Relaxed point defects in ScGaO3 (R3c)

Each is one defect in a periodic cell, named by the atoms that it adds and removes. Nearby atoms may have rearranged, and its site needn't be the most stable one. Unless it was free, the lattice is the bulk crystal's, which may come from another functional.

O in place of one Ga atom (Ga15O49Sc16, charge -1), loosely relaxed in r2SCAN:
80
Lattice="-5.1689 -8.9528 0 -10.3378 0 0 -5.1689 -2.9843 -9.161" pbc="T T T"
Ga -12.907 -7.454 -9.132
Ga -7.763 -7.419 -9.143
Ga -10.358 -2.998 -9.149
O -8.56 -5.926 -8.272
O -16.161 -10.351 -8.244
O -10.817 -10.389 -8.156
O -13.935 -8.836 -8.239
O -8.764 -8.809 -8.234
O -16.393 -7.684 -8.239
O -11.215 -7.745 -8.228
O -13.593 -5.843 -8.238
O -6.408 -4.603 -8.167
O -11.483 -4.296 -8.224
O -8.675 -3.179 -8.239
O -13.905 -2.999 -8.219
O -5.045 -2.848 -8.077
Sc -12.921 -10.484 -7.474
Sc -15.53 -5.959 -7.477
Sc -10.399 -5.962 -7.51
Sc -18.019 -10.335 -7.421
Ga -15.466 -8.933 -6.838
Ga -10.286 -8.896 -6.767
Ga -12.901 -4.508 -6.763
Ga -7.783 -4.541 -6.83
O -14.441 -10.327 -5.986
O -12.014 -9.189 -5.968
O -14.826 -7.36 -5.966
O -14.623 -4.669 -5.974
O -9.498 -4.685 -5.981
O -12.259 -2.891 -5.954
O -7.094 -2.907 -5.979
O -9.263 -10.287 -5.918
O -17.164 -9.15 -5.939
O -9.646 -7.32 -5.949
O -11.885 -5.89 -5.946
O -6.722 -5.872 -5.886
Sc -12.94 -7.507 -5.18
Sc -7.723 -7.469 -5.15
Sc -10.336 -2.961 -5.192
Sc -5.174 -2.976 -5.231
Ga -10.331 -5.968 -4.557
Ga -5.168 -5.986 -4.528
Ga -7.759 -1.502 -4.533
Ga -2.575 -1.487 -4.5
O -13.6 -8.879 -3.684
O -8.469 -8.852 -3.698
O -11.362 -7.361 -3.681
O -6.202 -7.344 -3.652
O -8.63 -6.162 -3.653
O -13.76 -6.149 -3.737
O -11.021 -4.392 -3.686
O -5.827 -4.376 -3.673
O -8.772 -2.926 -3.728
O -3.636 -2.859 -3.67
O -11.206 -1.706 -3.677
O -6.05 -1.718 -3.669
Sc -10.34 -8.979 -2.88
Sc -12.939 -4.468 -2.902
Sc -7.725 -4.474 -2.887
Sc -15.519 -8.95 -2.647
Ga -12.876 -7.444 -2.301
Ga -7.788 -7.435 -2.267
Ga -10.353 -3.038 -2.292
Ga -5.165 -2.981 -2.241
O -14.54 -7.568 -1.49
O -9.645 -1.531 -1.463
O -11.905 -8.845 -1.367
O -6.84 -8.793 -1.433
O -9.505 -7.652 -1.393
O -12.223 -5.857 -1.401
O -9.288 -4.388 -1.378
O -4.151 -4.393 -1.399
O -12.069 -3.204 -1.394
O -6.886 -3.164 -1.355
O -4.497 -1.4 -1.358
O -7.062 -5.875 -1.348
Sc -5.108 -6.054 -0.636
Sc -10.345 -5.964 -0.598
Sc -7.875 -1.464 -0.626
Sc -2.487 -1.433 -0.568

O in place of one Ga atom (Ga15O49Sc16, charge -3), loosely relaxed in r2SCAN:
80
Lattice="-5.1689 -8.9528 0 -10.3378 0 0 -5.1689 -2.9843 -9.161" pbc="T T T"
Ga -12.903 -7.494 -9.15
Ga -7.786 -7.451 -9.159
Ga -10.361 -3.003 -9.153
O -13.981 -8.847 -8.257
O -16.406 -7.671 -8.256
O -11.219 -7.547 -8.264
O -13.597 -5.934 -8.277
O -8.479 -5.915 -8.274
O -11.348 -4.402 -8.278
O -16.228 -10.372 -8.247
O -8.792 -8.798 -8.235
O -13.494 -3.359 -8.17
O -8.676 -3.198 -8.249
O -11.184 -10.046 -8.144
O -6.34 -4.505 -8.146
O -14.688 -2.66 -7.703
Sc -12.93 -10.474 -7.476
Sc -15.516 -5.939 -7.506
Sc -10.309 -5.946 -7.502
Sc -18.204 -10.43 -7.4
Ga -15.525 -8.968 -6.857
Ga -10.412 -8.873 -6.822
Ga -12.854 -4.556 -6.789
Ga -7.742 -4.506 -6.824
O -14.488 -10.329 -5.959
O -14.855 -7.389 -5.978
O -14.584 -4.747 -5.953
O -9.463 -4.656 -5.956
O -7.077 -2.89 -5.955
O -17.203 -9.172 -5.948
O -12.094 -9.135 -5.891
O -9.662 -7.322 -5.945
O -11.866 -5.894 -5.929
O -6.732 -5.887 -5.908
O -12.288 -2.906 -5.893
O -9.316 -10.099 -5.765
Sc -5.09 -2.949 -5.384
Sc -12.984 -7.484 -5.162
Sc -7.742 -7.491 -5.17
Sc -10.355 -2.951 -5.187
Ga -10.334 -5.976 -4.556
Ga -5.177 -5.984 -4.548
Ga -7.751 -1.492 -4.539
Ga -2.565 -1.459 -4.479
O -13.612 -8.879 -3.655
O -11.362 -7.361 -3.665
O -6.189 -7.348 -3.662
O -13.777 -6.162 -3.708
O -8.631 -6.164 -3.673
O -11.032 -4.398 -3.686
O -5.821 -4.367 -3.734
O -8.782 -2.913 -3.727
O -3.629 -2.864 -3.701
O -11.204 -1.694 -3.652
O -6.042 -1.728 -3.688
O -8.421 -8.819 -3.639
Sc -10.325 -9.006 -2.911
Sc -12.96 -4.473 -2.899
Sc -7.707 -4.471 -2.932
Sc -15.505 -8.944 -2.612
Ga -12.867 -7.465 -2.281
Ga -7.79 -7.43 -2.267
Ga -10.352 -3.049 -2.296
Ga -5.147 -3 -2.289
O -9.635 -1.55 -1.451
O -11.874 -8.884 -1.398
O -6.82 -8.769 -1.418
O -9.509 -7.652 -1.393
O -14.507 -7.601 -1.43
O -12.223 -5.862 -1.41
O -7.078 -5.852 -1.399
O -9.304 -4.415 -1.415
O -4.158 -4.414 -1.409
O -12.069 -3.201 -1.398
O -6.881 -3.192 -1.437
O -4.451 -1.413 -1.406
Sc -7.825 -1.541 -0.667
Sc -10.356 -5.978 -0.585
Sc -5.175 -6.135 -0.539
Sc -2.444 -1.415 -0.539

O in place of one Ga atom (Ga15O49Sc16, charge -5), loosely relaxed in r2SCAN:
80
Lattice="-5.1689 -8.9528 0 -10.3378 0 0 -5.1689 -2.9843 -9.161" pbc="T T T"
Ga -12.902 -7.439 -9.137
Ga -7.778 -7.43 -9.099
O -16.215 -10.399 -8.26
O -8.516 -5.882 -8.262
O -13.956 -8.87 -8.231
O -16.386 -7.659 -8.213
O -11.23 -7.642 -8.247
O -13.652 -5.958 -8.207
O -11.386 -4.35 -8.238
O -8.658 -3.169 -8.245
O -11.049 -10.231 -8.098
O -8.794 -8.737 -8.133
O -6.333 -4.472 -8.095
O -13.903 -3.474 -7.755
Sc -18.264 -10.578 -7.632
Sc -12.885 -10.476 -7.46
Sc -10.392 -5.958 -7.522
Sc -15.534 -5.924 -7.342
Ga -15.547 -8.985 -6.829
Ga -10.383 -8.943 -6.817
Ga -7.789 -4.523 -6.819
Ga -12.963 -4.552 -6.625
O -17.264 -9.23 -6.025
O -11.868 -5.903 -5.957
O -9.511 -4.677 -5.963
O -14.48 -10.337 -5.938
O -9.339 -10.345 -5.936
O -12.068 -9.19 -5.868
O -14.85 -7.457 -5.872
O -9.739 -7.353 -5.942
O -6.835 -5.898 -5.941
O -12.24 -2.927 -5.863
O -7.114 -2.922 -5.901
O -14.701 -4.837 -5.748
Sc -7.787 -7.514 -5.288
Sc -5.169 -3.057 -5.193
Sc -10.347 -2.968 -5.177
Sc -12.934 -7.501 -5.128
Ga -7.763 -10.446 -4.596
Ga -10.357 -5.992 -4.532
Ga -7.767 -1.504 -4.494
Ga -15.406 -6.119 -4.159
O -6.384 -7.47 -3.816
O -13.501 -6.013 -3.849
O -8.509 -8.881 -3.746
O -8.649 -6.147 -3.678
O -11.011 -4.382 -3.655
O -8.794 -2.917 -3.686
O -3.639 -2.864 -3.671
O -6.054 -1.783 -3.658
O -11.233 -1.676 -3.68
O -13.593 -8.875 -3.587
O -11.336 -7.39 -3.648
O -5.825 -4.44 -3.585
Sc -10.349 -9.024 -2.903
Sc -7.723 -4.472 -2.837
Sc -12.928 -4.409 -2.839
Sc -15.555 -8.953 -2.688
Ga -7.801 -7.421 -2.339
O -14.957 -7.013 -2.312
Ga -10.323 -3.033 -2.269
Ga -12.968 -7.469 -2.097
Ga -5.203 -2.997 -2.127
O -9.696 -1.494 -1.454
O -11.774 -8.964 -1.422
O -6.827 -8.75 -1.446
O -9.484 -7.651 -1.413
O -7.071 -5.88 -1.366
O -12.204 -5.828 -1.373
O -9.323 -4.421 -1.388
O -4.393 -1.426 -1.366
O -4.131 -4.392 -1.334
O -12.028 -3.169 -1.345
O -6.945 -3.142 -1.34
Sc -10.336 -5.999 -0.552
Sc -5.067 -6.272 -0.523
Sc -2.396 -1.395 -0.515
O -13.785 -7.933 -0.435
Sc -8.049 -1.185 -0.365
Ga -5.175 -0.062 -0.012

O in place of one Ga atom (Ga15O49Sc16, charge +2, atomic moments summing to 0.9 μB), loosely relaxed in r2SCAN:
80
Lattice="-5.1689 -8.9528 0 -10.3378 0 0 -5.1689 -2.9843 -9.161" pbc="T T T"
Ga -18.059 -7.483 -9.138
Ga -12.902 -7.463 -9.107
Ga -10.388 -2.975 -9.096
O -10.278 -11.74 -8.719
O -10.878 -10.581 -8.279
O -8.657 -3.196 -8.26
O -14.182 -2.935 -8.309
O -16.169 -10.341 -8.208
O -13.947 -8.819 -8.216
O -8.806 -8.844 -8.214
O -16.393 -7.692 -8.201
O -11.182 -7.732 -8.21
O -8.397 -5.9 -8.239
O -13.58 -5.833 -8.215
O -6.443 -4.597 -8.201
O -11.504 -4.302 -8.189
Sc -12.985 -10.467 -7.452
Sc -10.349 -5.943 -7.499
Sc -18.03 -10.348 -7.388
Sc -15.471 -6.019 -7.43
Ga -15.479 -8.946 -6.819
Ga -10.256 -8.828 -6.727
Ga -12.848 -4.591 -6.704
Ga -7.779 -4.476 -6.738
O -14.438 -10.332 -5.971
O -11.979 -9.2 -6.018
O -9.496 -4.678 -5.98
O -14.619 -4.626 -6.023
O -12.299 -2.911 -5.978
O -7.036 -2.882 -5.986
O -9.282 -10.269 -5.905
O -17.186 -9.166 -5.922
O -14.83 -7.363 -5.934
O -9.585 -7.292 -5.911
O -11.82 -5.94 -5.942
O -6.686 -5.827 -5.886
Sc -12.918 -7.536 -5.181
Sc -10.348 -2.966 -5.181
Sc -5.142 -2.969 -5.155
Sc -7.66 -7.435 -5.145
Ga -10.325 -5.973 -4.53
Ga -5.153 -5.986 -4.478
Ga -12.901 -1.515 -4.498
Ga -7.741 -1.532 -4.531
O -13.734 -6.131 -3.756
O -13.563 -8.889 -3.707
O -11.363 -7.364 -3.654
O -11.008 -4.388 -3.675
O -8.767 -2.931 -3.738
O -11.199 -1.712 -3.69
O -8.404 -8.9 -3.583
O -6.207 -7.339 -3.639
O -8.619 -6.162 -3.641
O -5.807 -4.379 -3.637
O -3.622 -2.848 -3.629
O -6.05 -1.715 -3.636
Sc -12.913 -4.463 -2.893
Sc -7.738 -4.449 -2.878
Sc -15.435 -8.964 -2.794
Sc -10.385 -8.965 -2.825
Ga -12.896 -7.426 -2.284
Ga -7.829 -7.324 -2.26
Ga -10.333 -3.022 -2.267
Ga -5.188 -2.989 -2.249
O -6.951 -8.894 -1.636
O -14.619 -7.526 -1.555
O -9.628 -1.482 -1.481
O -9.507 -7.651 -1.369
O -12.246 -5.856 -1.363
O -9.278 -4.377 -1.361
O -4.122 -4.326 -1.353
O -12.041 -3.211 -1.369
O -11.943 -8.819 -1.313
O -7.054 -5.883 -1.301
O -6.88 -3.202 -1.339
O -4.582 -1.416 -1.304
Sc -5.091 -5.959 -0.661
Sc -7.84 -1.528 -0.652
Sc -10.335 -5.954 -0.585
Sc -2.656 -1.538 -0.638

O in place of one Ga atom (Ga15O49Sc16, charge -2, atomic moments summing to 0.9 μB), loosely relaxed in r2SCAN:
80
Lattice="-5.1689 -8.9528 0 -10.3378 0 0 -5.1689 -2.9843 -9.161" pbc="T T T"
Ga -7.772 -7.437 -9.153
Ga -10.366 -3.008 -9.152
Ga -12.909 -7.489 -9.143
O -16.213 -10.367 -8.253
O -13.962 -8.854 -8.252
O -16.395 -7.672 -8.251
O -11.223 -7.602 -8.253
O -13.594 -5.906 -8.268
O -8.485 -5.913 -8.264
O -11.408 -4.375 -8.254
O -11.104 -10.127 -8.164
O -8.784 -8.798 -8.237
O -13.612 -3.275 -8.224
O -8.687 -3.197 -8.24
O -6.336 -4.482 -8.146
O -4.394 -2.579 -7.707
Sc -12.93 -10.493 -7.476
Sc -10.328 -5.952 -7.504
Sc -15.527 -5.928 -7.506
Sc -18.123 -10.366 -7.417
Ga -15.495 -8.946 -6.853
Ga -10.388 -8.886 -6.817
Ga -12.865 -4.555 -6.789
Ga -7.75 -4.515 -6.827
O -14.48 -10.327 -5.968
O -17.19 -9.166 -5.957
O -14.839 -7.368 -5.979
O -9.659 -7.336 -5.952
O -14.597 -4.702 -5.97
O -9.47 -4.673 -5.962
O -7.086 -2.895 -5.952
O -12.076 -9.155 -5.914
O -11.868 -5.897 -5.934
O -6.724 -5.879 -5.906
O -12.287 -2.903 -5.937
O -9.309 -10.176 -5.804
Sc -5.145 -2.97 -5.259
Sc -12.964 -7.493 -5.165
Sc -7.737 -7.484 -5.169
Sc -10.351 -2.96 -5.198
Ga -10.335 -5.98 -4.558
Ga -15.509 -5.997 -4.549
Ga -7.763 -1.492 -4.537
Ga -2.563 -1.475 -4.485
O -13.611 -8.878 -3.661
O -8.44 -8.838 -3.669
O -11.362 -7.365 -3.666
O -6.195 -7.352 -3.664
O -13.774 -6.159 -3.716
O -8.632 -6.171 -3.67
O -11.03 -4.398 -3.69
O -5.816 -4.382 -3.708
O -8.781 -2.919 -3.728
O -3.625 -2.864 -3.677
O -11.201 -1.703 -3.666
O -6.052 -1.732 -3.667
Sc -10.329 -8.999 -2.899
Sc -12.947 -4.48 -2.895
Sc -7.715 -4.477 -2.921
Sc -15.51 -8.947 -2.626
Ga -12.869 -7.466 -2.284
Ga -7.791 -7.434 -2.272
Ga -10.351 -3.046 -2.299
Ga -5.139 -2.998 -2.251
O -9.635 -1.545 -1.457
O -11.885 -8.883 -1.386
O -6.828 -8.778 -1.432
O -9.508 -7.656 -1.396
O -14.515 -7.597 -1.438
O -12.222 -5.866 -1.405
O -7.076 -5.861 -1.387
O -9.296 -4.406 -1.406
O -4.148 -4.409 -1.395
O -12.062 -3.202 -1.391
O -6.874 -3.197 -1.415
O -4.466 -1.411 -1.378
Sc -7.827 -1.552 -0.683
Sc -5.157 -6.103 -0.582
Sc -10.349 -5.976 -0.593
Sc -2.444 -1.416 -0.539

O in place of one Ga atom (Ga15O49Sc16, charge -4, atomic moments summing to 0.9 μB), loosely relaxed in r2SCAN:
80
Lattice="-5.1689 -8.9528 0 -10.3378 0 0 -5.1689 -2.9843 -9.161" pbc="T T T"
Ga -12.908 -7.466 -9.133
Ga -7.791 -7.433 -9.114
Ga -10.341 -3.054 -9.138
O -16.227 -10.4 -8.256
O -13.968 -8.876 -8.235
O -16.398 -7.668 -8.238
O -11.24 -7.641 -8.227
O -13.625 -5.954 -8.229
O -8.487 -5.896 -8.222
O -11.339 -4.404 -8.231
O -8.659 -3.178 -8.226
O -11.053 -10.224 -8.054
O -8.791 -8.752 -8.145
O -6.34 -4.458 -8.094
O -13.743 -3.411 -7.906
Sc -18.227 -10.531 -7.581
Sc -10.36 -5.986 -7.485
Sc -15.521 -5.922 -7.454
Sc -12.897 -10.48 -7.444
Ga -15.544 -8.976 -6.84
Ga -10.394 -8.95 -6.774
Ga -7.767 -4.521 -6.799
Ga -12.918 -4.521 -6.691
O -17.252 -9.209 -6.005
O -14.488 -10.321 -5.933
O -9.314 -10.339 -5.924
O -14.856 -7.415 -5.942
O -9.722 -7.374 -5.903
O -11.874 -5.894 -5.937
O -6.757 -5.893 -5.899
O -14.695 -4.738 -5.895
O -9.484 -4.695 -5.93
O -12.23 -2.903 -5.873
O -7.117 -2.912 -5.89
O -12.081 -9.177 -5.845
Sc -7.768 -7.517 -5.23
Sc -10.334 -2.967 -5.172
Sc -5.177 -3.013 -5.18
Sc -12.967 -7.479 -5.127
Ga -12.907 -1.501 -4.557
Ga -10.362 -5.988 -4.518
Ga -5.185 -6.031 -4.475
Ga -7.773 -1.492 -4.485
O -13.686 -6.014 -3.896
O -6.299 -7.422 -3.755
O -8.474 -8.874 -3.721
O -8.642 -6.163 -3.664
O -11.044 -4.391 -3.653
O -8.791 -2.92 -3.689
O -3.637 -2.865 -3.663
O -11.217 -1.679 -3.658
O -13.598 -8.87 -3.572
O -11.381 -7.37 -3.618
O -5.84 -4.412 -3.626
O -6.052 -1.745 -3.64
Sc -10.324 -9.006 -2.88
Sc -12.987 -4.467 -2.853
Sc -7.728 -4.469 -2.849
Sc -15.523 -8.971 -2.601
Ga -7.783 -7.417 -2.307
Ga -10.365 -3.067 -2.281
O -14.871 -7.071 -2.15
Ga -12.907 -7.516 -2.128
Ga -5.196 -2.985 -2.14
O -11.781 -8.952 -1.381
O -6.828 -8.753 -1.42
O -9.48 -7.653 -1.403
O -12.236 -5.872 -1.383
O -7.068 -5.867 -1.35
O -9.329 -4.437 -1.397
O -9.701 -1.568 -1.428
O -4.4 -1.416 -1.361
O -4.159 -4.383 -1.323
O -12.067 -3.198 -1.349
O -6.942 -3.142 -1.349
O -13.986 -8.001 -0.554
Sc -10.349 -6.002 -0.566
Sc -5.13 -6.21 -0.462
Sc -2.413 -1.407 -0.512
Sc -7.979 -1.33 -0.447

Sc in place of one O atom (Ga16O47Sc17, charge +1), loosely relaxed in r2SCAN:
80
Lattice="-5.1689 -8.9528 0 -10.3378 0 0 -5.1689 -2.9843 -9.161" pbc="T T T"
Ga -7.752 -7.477 -9.09
Ga -12.956 -7.387 -9.105
Ga -10.296 -2.993 -9.07
O -8.754 -8.895 -8.266
O -11.272 -7.612 -8.264
O -16.091 -10.349 -8.209
O -13.978 -8.749 -8.203
O -16.405 -7.716 -8.197
O -8.444 -5.911 -8.209
O -13.618 -5.81 -8.204
O -6.249 -4.482 -8.176
O -11.327 -4.368 -8.219
O -8.559 -3.168 -8.202
O -13.639 -3.131 -8.175
Sc -17.967 -10.379 -7.434
Sc -12.983 -10.335 -7.43
Sc -15.513 -6.033 -7.441
Sc -10.338 -6.002 -7.443
Sc -5.17 -2.878 -7.328
Ga -10.475 -9.045 -6.841
Ga -15.491 -8.94 -6.806
Ga -7.752 -4.502 -6.809
Ga -12.868 -4.437 -6.812
O -9.747 -7.448 -5.966
O -14.688 -4.531 -6.014
O -6.915 -2.867 -6.01
O -9.306 -10.488 -5.922
O -14.47 -10.326 -5.913
O -17.185 -9.158 -5.894
O -14.851 -7.357 -5.896
O -11.869 -5.801 -5.925
O -6.715 -5.847 -5.894
O -9.422 -4.724 -5.921
O -12.207 -2.883 -5.894
O -12.149 -9.139 -5.827
Sc -7.834 -7.464 -5.226
Sc -12.918 -7.392 -5.168
Sc -10.309 -3.025 -5.175
Sc -5.141 -3.007 -4.755
Ga -12.912 -10.402 -4.498
Ga -10.356 -5.965 -4.52
Ga -5.218 -5.972 -4.512
Ga -2.588 -1.516 -4.514
O -8.516 -8.87 -3.749
O -13.569 -8.811 -3.661
O -6.292 -7.33 -3.717
O -13.796 -6.069 -3.746
O -8.742 -2.871 -3.681
O -11.204 -1.76 -3.69
O -11.392 -7.313 -3.628
O -8.66 -6.184 -3.648
O -10.979 -4.381 -3.626
O -5.844 -4.441 -3.508
O -3.579 -2.825 -3.474
O -6.088 -1.688 -3.519
Sc -15.523 -8.941 -3.224
Sc -10.354 -8.916 -2.843
Sc -12.88 -4.478 -2.841
Sc -7.785 -4.491 -2.836
Ga -12.919 -7.437 -2.271
Ga -7.791 -7.447 -2.311
Ga -10.333 -2.936 -2.249
Ga -5.18 -2.971 -2.004
O -6.83 -8.972 -1.683
O -14.73 -7.501 -1.69
O -9.64 -1.29 -1.496
O -9.456 -7.665 -1.352
O -12.244 -5.873 -1.362
O -11.912 -8.784 -1.328
O -7.106 -5.932 -1.312
O -4.116 -4.355 -1.288
O -9.309 -4.311 -1.335
O -12.002 -3.195 -1.317
O -6.925 -3.173 -1.318
O -4.501 -1.36 -1.287
Ga -5.327 -8.727 -0.559
Sc -10.332 -5.964 -0.598
Sc -2.572 -1.525 -0.558
Sc -7.779 -1.418 -0.56
Sc -5.18 -5.939 -0.523

Sc in place of one O atom (Ga16O47Sc17, charge +3), loosely relaxed in r2SCAN:
80
Lattice="-5.1689 -8.9528 0 -10.3378 0 0 -5.1689 -2.9843 -9.161" pbc="T T T"
Ga -7.783 -7.487 -9.082
Ga -12.939 -7.421 -9.062
Ga -10.315 -2.993 -9.085
O -16.093 -10.361 -8.203
O -8.882 -8.901 -8.219
O -14.005 -8.76 -8.199
O -16.458 -7.76 -8.185
O -11.228 -7.751 -8.198
O -8.439 -5.907 -8.212
O -13.596 -5.83 -8.166
O -6.189 -4.478 -8.247
O -11.364 -4.349 -8.212
O -8.569 -3.202 -8.213
O -13.727 -3.125 -8.241
Sc -17.987 -10.402 -7.488
Sc -13.05 -10.386 -7.479
Sc -15.517 -6.111 -7.48
Sc -10.344 -5.96 -7.456
Sc -5.122 -3.072 -7.245
Ga -15.517 -8.968 -6.795
Ga -10.305 -8.853 -6.751
Ga -12.851 -4.478 -6.8
Ga -7.769 -4.515 -6.822
O -9.474 -10.474 -6.083
O -12.03 -9.199 -5.997
O -14.68 -4.542 -5.989
O -6.886 -2.889 -6.043
O -14.437 -10.343 -5.938
O -17.234 -9.183 -5.916
O -14.856 -7.379 -5.91
O -9.667 -7.324 -5.923
O -11.852 -5.829 -5.927
O -6.683 -5.83 -5.927
O -9.439 -4.692 -5.94
O -12.267 -2.864 -5.92
Sc -12.904 -7.434 -5.202
Sc -7.757 -7.431 -5.187
Sc -10.333 -3.023 -5.167
Sc -5.166 -2.98 -4.653
Ga -12.91 -10.425 -4.535
Ga -10.334 -5.956 -4.512
Ga -5.188 -5.972 -4.52
Ga -12.877 -1.484 -4.512
O -8.525 -8.872 -3.774
O -13.548 -8.828 -3.722
O -11.385 -7.322 -3.653
O -6.258 -7.327 -3.697
O -13.775 -6.1 -3.746
O -8.741 -2.864 -3.677
O -11.178 -1.738 -3.69
O -8.636 -6.17 -3.629
O -10.973 -4.377 -3.628
O -5.832 -4.45 -3.481
O -3.553 -2.79 -3.516
O -6.114 -1.678 -3.492
Sc -15.49 -8.943 -3.154
Sc -12.869 -4.47 -2.856
Sc -10.349 -8.895 -2.834
Sc -7.797 -4.476 -2.81
Ga -12.912 -7.441 -2.29
Ga -7.799 -7.433 -2.299
Ga -10.329 -2.918 -2.228
Ga -5.196 -2.928 -1.955
O -6.836 -8.934 -1.638
O -14.717 -7.517 -1.636
O -9.466 -7.654 -1.35
O -9.684 -1.251 -1.449
O -11.926 -8.79 -1.331
O -12.294 -5.877 -1.333
O -7.116 -5.923 -1.288
O -9.309 -4.291 -1.307
O -4.097 -4.298 -1.297
O -12 -3.209 -1.327
O -4.502 -1.341 -1.281
O -6.901 -3.201 -1.248
Sc -5.169 -5.87 -0.66
Sc -10.352 -5.953 -0.61
Sc -2.565 -1.542 -0.588
Sc -7.813 -1.427 -0.576
Ga -5.395 -8.635 -0.474

Sc in place of one O atom (Ga16O47Sc17, charge +5), loosely relaxed in r2SCAN:
80
Lattice="-5.1689 -8.9528 0 -10.3378 0 0 -5.1689 -2.9843 -9.161" pbc="T T T"
Ga -12.921 -7.497 -9.059
Ga -18.033 -7.454 -9.045
Ga -10.354 -2.991 -9.034
O -13.937 -8.885 -8.254
O -8.473 -5.901 -8.253
O -6.21 -4.291 -8.29
O -13.849 -3.136 -8.294
O -16.166 -10.36 -8.152
O -16.366 -7.724 -8.223
O -13.541 -5.874 -8.247
O -8.645 -3.22 -8.172
O -11.401 -4.343 -8.149
O -8.737 -8.787 -7.956
O -11.276 -7.769 -7.95
Sc -15.497 -5.956 -7.724
Sc -18.062 -10.507 -7.375
Sc -13.163 -10.471 -7.275
Sc -10.341 -5.907 -7.341
Ga -15.578 -8.929 -6.803
Ga -12.931 -4.503 -6.801
Ga -7.755 -4.481 -6.813
Ga -10.329 -8.835 -6.351
O -14.75 -7.351 -6.096
O -6.729 -5.937 -6.111
O -14.7 -4.636 -6.103
O -9.376 -10.348 -5.892
O -11.899 -5.821 -5.853
O -9.424 -4.695 -5.868
O -12.337 -2.922 -5.861
O -7.08 -2.893 -5.944
O -14.539 -10.282 -5.831
O -17.216 -9.202 -5.839
O -12.076 -9.221 -5.843
O -9.652 -7.268 -5.759
Sc -10.382 -3.028 -5.151
Sc -7.713 -7.485 -5.115
Sc -12.916 -7.435 -5.126
Sc -5.217 -3.014 -5.13
Ga -15.494 -5.972 -5.044
Ga -2.645 -1.542 -4.455
Ga -10.294 -5.992 -4.403
Ga -7.753 -1.475 -4.413
O -6.051 -7.377 -3.786
O -13.891 -6.088 -3.721
O -5.931 -4.554 -3.749
O -8.416 -8.886 -3.581
O -13.605 -8.806 -3.566
O -11.398 -7.344 -3.572
O -10.941 -4.421 -3.565
O -3.701 -2.928 -3.56
O -8.829 -2.831 -3.627
O -11.301 -1.834 -3.581
O -6.069 -1.753 -3.565
O -8.55 -6.23 -3.517
Sc -15.549 -9.119 -3.013
Sc -12.843 -4.47 -2.872
Sc -7.85 -4.414 -2.87
Sc -10.348 -8.97 -2.803
Sc -5.231 -6.039 -2.565
Ga -10.354 -3.042 -2.193
Ga -5.166 -2.928 -2.175
Ga -12.885 -7.522 -2.148
Ga -7.835 -7.508 -2.13
O -6.663 -8.831 -1.362
O -4.28 -4.514 -1.355
O -9.607 -1.435 -1.421
O -11.877 -8.847 -1.285
O -9.483 -7.72 -1.279
O -14.726 -7.528 -1.289
O -6.887 -5.98 -1.274
O -12.323 -5.884 -1.312
O -9.279 -4.387 -1.304
O -6.84 -3.294 -1.319
O -12.065 -3.232 -1.292
O -4.535 -1.404 -1.281
Sc -10.357 -6.01 -0.566
Sc -7.674 -1.544 -0.571
Sc -2.625 -1.489 -0.568
Ga -10.254 -0.187 -0.158
Sc -5.038 -5.849 -0.037

Sc in place of one O atom (Ga16O47Sc17, charge -1, atomic moments summing to 1.7 μB), loosely relaxed in r2SCAN:
80
Lattice="-5.1689 -8.9528 0 -10.3378 0 0 -5.1689 -2.9843 -9.161" pbc="T T T"
Ga -18.037 -7.421 -9.124
Ga -12.962 -7.405 -9.123
Ga -10.328 -2.993 -9.064
O -8.644 -8.79 -8.282
O -11.281 -7.544 -8.299
O -16.127 -10.344 -8.224
O -13.965 -8.78 -8.22
O -16.354 -7.683 -8.23
O -8.449 -5.896 -8.219
O -13.627 -5.842 -8.227
O -6.264 -4.51 -8.179
O -11.324 -4.393 -8.234
O -13.612 -3.201 -8.168
O -8.613 -3.196 -8.211
Sc -18.05 -10.374 -7.435
Sc -12.902 -10.391 -7.447
Sc -15.499 -6.017 -7.433
Sc -10.334 -6.008 -7.445
Sc -5.183 -2.848 -7.296
Ga -10.468 -9.068 -6.803
Ga -15.47 -8.967 -6.83
Ga -7.757 -4.507 -6.81
Ga -12.87 -4.44 -6.816
O -9.747 -7.444 -5.956
O -14.68 -4.559 -5.994
O -9.217 -10.454 -5.863
O -14.482 -10.341 -5.911
O -17.157 -9.144 -5.907
O -14.844 -7.369 -5.905
O -6.723 -5.867 -5.901
O -11.876 -5.812 -5.929
O -9.432 -4.735 -5.912
O -12.183 -2.899 -5.904
O -7.006 -2.916 -5.949
O -12.165 -9.14 -5.797
Sc -7.822 -7.486 -5.235
Sc -12.927 -7.402 -5.171
Sc -10.307 -3.022 -5.182
Sc -5.167 -2.959 -4.776
Ga -12.942 -10.416 -4.517
Ga -10.357 -5.965 -4.523
Ga -5.215 -5.96 -4.521
Ga -2.574 -1.513 -4.516
O -8.508 -8.855 -3.74
O -13.579 -8.819 -3.651
O -6.282 -7.331 -3.72
O -8.656 -6.18 -3.654
O -13.792 -6.079 -3.747
O -8.767 -2.871 -3.655
O -11.194 -1.749 -3.691
O -11.388 -7.321 -3.634
O -10.991 -4.382 -3.634
O -5.854 -4.454 -3.521
O -3.563 -2.816 -3.476
O -6.123 -1.659 -3.517
Sc -15.515 -8.935 -3.173
Sc -12.901 -4.472 -2.854
Sc -10.353 -8.928 -2.845
Sc -7.77 -4.489 -2.843
Ga -12.919 -7.43 -2.271
Ga -7.787 -7.434 -2.314
Ga -10.332 -2.932 -2.25
Ga -5.18 -2.993 -2.024
O -6.839 -8.97 -1.694
O -14.714 -7.502 -1.678
O -9.672 -1.284 -1.466
O -9.455 -7.669 -1.363
O -12.209 -5.864 -1.399
O -9.316 -4.324 -1.355
O -11.913 -8.783 -1.329
O -7.093 -5.929 -1.31
O -4.107 -4.36 -1.305
O -12.01 -3.175 -1.331
O -6.937 -3.165 -1.35
O -4.511 -1.369 -1.304
Sc -10.322 -5.975 -0.591
Sc -7.806 -1.421 -0.557
Ga -5.397 -8.658 -0.487
Sc -2.585 -1.496 -0.543
Sc -5.142 -5.962 -0.406
